Relaxed structures from a DFT study of Al(CH3)3 adsorbed on Al-terminated θ-CuAl2(001) precovered with 2.2 acac per nm²

They can include metastable forms and reference structures, such as a clean host or a free molecule. Learned potentials proposed many of the starting structures, and made any amorphous part.

A slab (Al81C23Cu30H37O8), relaxed in rev-vdW-DF2 with the first 60 atoms held:
179
Lattice="13.5152 0 0 0 13.5152 0 0 0 32.5" pbc="T T F"
Al 2.275 0.068 6
Al 5.474 0.428 6
Al 13.447 2.275 6
Al 3.131 2.635 6
Al 7.681 2.771 6
Al 10.88 3.131 6
Al 5.338 4.978 6
Al 8.537 5.338 6
Al 13.087 5.474 6
Al 2.771 5.834 6
Al 10.744 7.681 6
Al 0.428 8.041 6
Al 4.978 8.177 6
Al 8.177 8.537 6
Al 2.635 10.384 6
Al 5.834 10.744 6
Al 10.384 10.88 6
Al 0.068 11.24 6
Al 8.041 13.087 6
Al 11.24 13.447 6
Cu 0 0 7.218
Cu 9.461 1.352 7.218
Cu 5.406 2.703 7.218
Cu 1.352 4.055 7.218
Cu 10.812 5.406 7.218
Cu 6.758 6.758 7.218
Cu 2.703 8.109 7.218
Cu 12.164 9.461 7.218
Cu 8.109 10.812 7.218
Cu 4.055 12.164 7.218
Al 3.987 0.924 8.435
Al 7.186 1.284 8.435
Al 11.736 1.419 8.435
Al 1.419 1.779 8.435
Al 9.393 3.627 8.435
Al 12.591 3.987 8.435
Al 3.627 4.122 8.435
Al 6.826 4.482 8.435
Al 1.284 6.33 8.435
Al 4.482 6.69 8.435
Al 9.033 6.826 8.435
Al 12.232 7.186 8.435
Al 6.69 9.033 8.435
Al 9.889 9.393 8.435
Al 0.924 9.529 8.435
Al 4.122 9.889 8.435
Al 12.096 11.736 8.435
Al 1.779 12.096 8.435
Al 6.33 12.232 8.435
Al 9.529 12.591 8.435
Cu 0 0 9.653
Cu 9.461 1.352 9.653
Cu 5.406 2.703 9.653
Cu 1.352 4.055 9.653
Cu 10.812 5.406 9.653
Cu 6.758 6.758 9.653
Cu 2.703 8.109 9.653
Cu 12.164 9.461 9.653
Cu 8.109 10.812 9.653
Cu 4.055 12.164 9.653
Al 0.212 11.228 10.728
Al 2.287 0.074 10.772
Al 5.51 0.397 10.768
Al 3.108 2.624 10.822
Al 7.691 2.75 10.839
Al 10.915 3.128 10.781
Al 5.3 5.01 10.788
Al 8.521 5.309 10.758
Al 2.765 5.838 10.767
Al 10.606 7.708 10.764
Al 0.421 7.935 10.753
Al 10.376 10.962 10.78
Al 8.062 13.071 10.846
Al 13.482 2.283 10.912
Al 13.081 5.403 10.899
Al 4.975 8.197 10.912
Al 8.032 8.586 10.932
Al 2.756 10.352 10.893
Al 5.836 10.742 10.9
Al 11.242 13.502 10.86
Cu 5.399 2.73 12.103
Cu 1.37 4.052 12.084
Cu 10.826 5.449 12.133
Cu 6.706 6.746 12.078
Cu 4.065 12.183 12.062
Cu 0.031 0.042 12.203
Cu 9.42 1.302 12.17
Cu 2.718 8.101 12.164
Cu 12.146 9.454 12.152
Cu 8.083 10.86 12.223
Al 12.002 11.782 12.84
Al 12.386 7.168 12.932
Al 0.961 9.669 12.88
Al 3.878 0.999 13.001
Al 7.015 1.115 12.993
Al 11.715 1.672 13.027
Al 3.708 4.289 13.004
Al 6.899 4.45 13.044
Al 9.821 9.262 12.953
Al 9.428 3.626 13.098
Al 8.874 6.515 13.204
Al 1.658 6.181 13.282
Al 1.968 12.469 13.303
Al 1.369 1.887 13.406
Al 12.665 4.084 13.409
Al 4.554 6.814 13.396
Al 6.641 8.985 13.399
Al 4.126 9.956 13.354
Al 6.14 12.101 13.421
Al 9.115 12.725 13.519
O 0.095 6.596 14.23
O 9.209 8.029 14.233
O 1.566 10.849 14.174
O 10.892 12.158 14.336
C 2.868 10.464 14.927
O 0.871 2.602 15.003
C 13.184 5.304 14.987
O 5.183 7.276 15.031
C 7.893 8.44 14.968
O 5.533 11.834 15.114
O 8.499 12.991 15.229
H 11.216 6.159 15.421
H 2.083 8.472 15.372
H 8.756 10.396 15.394
H 13.352 12.749 15.377
H 12.996 11.026 15.537
C 3.215 11.722 15.642
C 11.283 12.312 15.623
C 1.397 3.598 15.726
C 0.893 4.866 15.713
C 7.455 7.228 15.711
C 4.45 12.297 15.738
C 6.182 6.748 15.756
H 3.39 2.834 15.919
C 12.091 5.742 15.948
C 2.484 9.357 15.896
C 8.316 9.539 15.928
C 12.707 12.023 15.91
H 5.2 0.775 15.995
H 5.361 4.784 16.024
H 2.432 12.141 16.292
H 1.343 5.59 16.407
H 8.187 6.776 16.395
H 3.382 9.033 16.445
C 9.049 13.009 16.403
H 11.747 4.869 16.525
H 7.431 9.912 16.467
C 4.661 0.009 16.578
C 2.583 3.224 16.564
C 5.781 5.602 16.636
H 1.728 9.702 16.626
C 10.404 12.714 16.607
H 12.464 6.502 16.659
H 9.052 9.166 16.665
H 3.708 0.423 16.929
H 12.916 12.084 16.985
H 2.964 4.08 17.136
H 6.627 5.217 17.219
H 7.622 0.771 17.343
H 2.311 2.414 17.26
H 4.983 5.924 17.325
H 5.284 13.286 17.453
C 8.149 13.341 17.546
H 7.377 12.559 17.632
H 10.798 12.785 17.62
H 8.696 13.416 18.493
H 10.933 0.634 19.832
H 10.641 12.467 20.283
H 12.272 13.154 20.448
C 11.201 13.374 20.57
H 8.13 0.422 22.133
Al 10.712 0.429 22.391
H 8.734 2.052 22.422
C 8.862 0.997 22.721
H 12.997 0.022 23.574
C 12.038 0.493 23.835
H 8.572 0.934 23.781
H 12.254 1.54 24.109
H 11.664 0.012 24.753
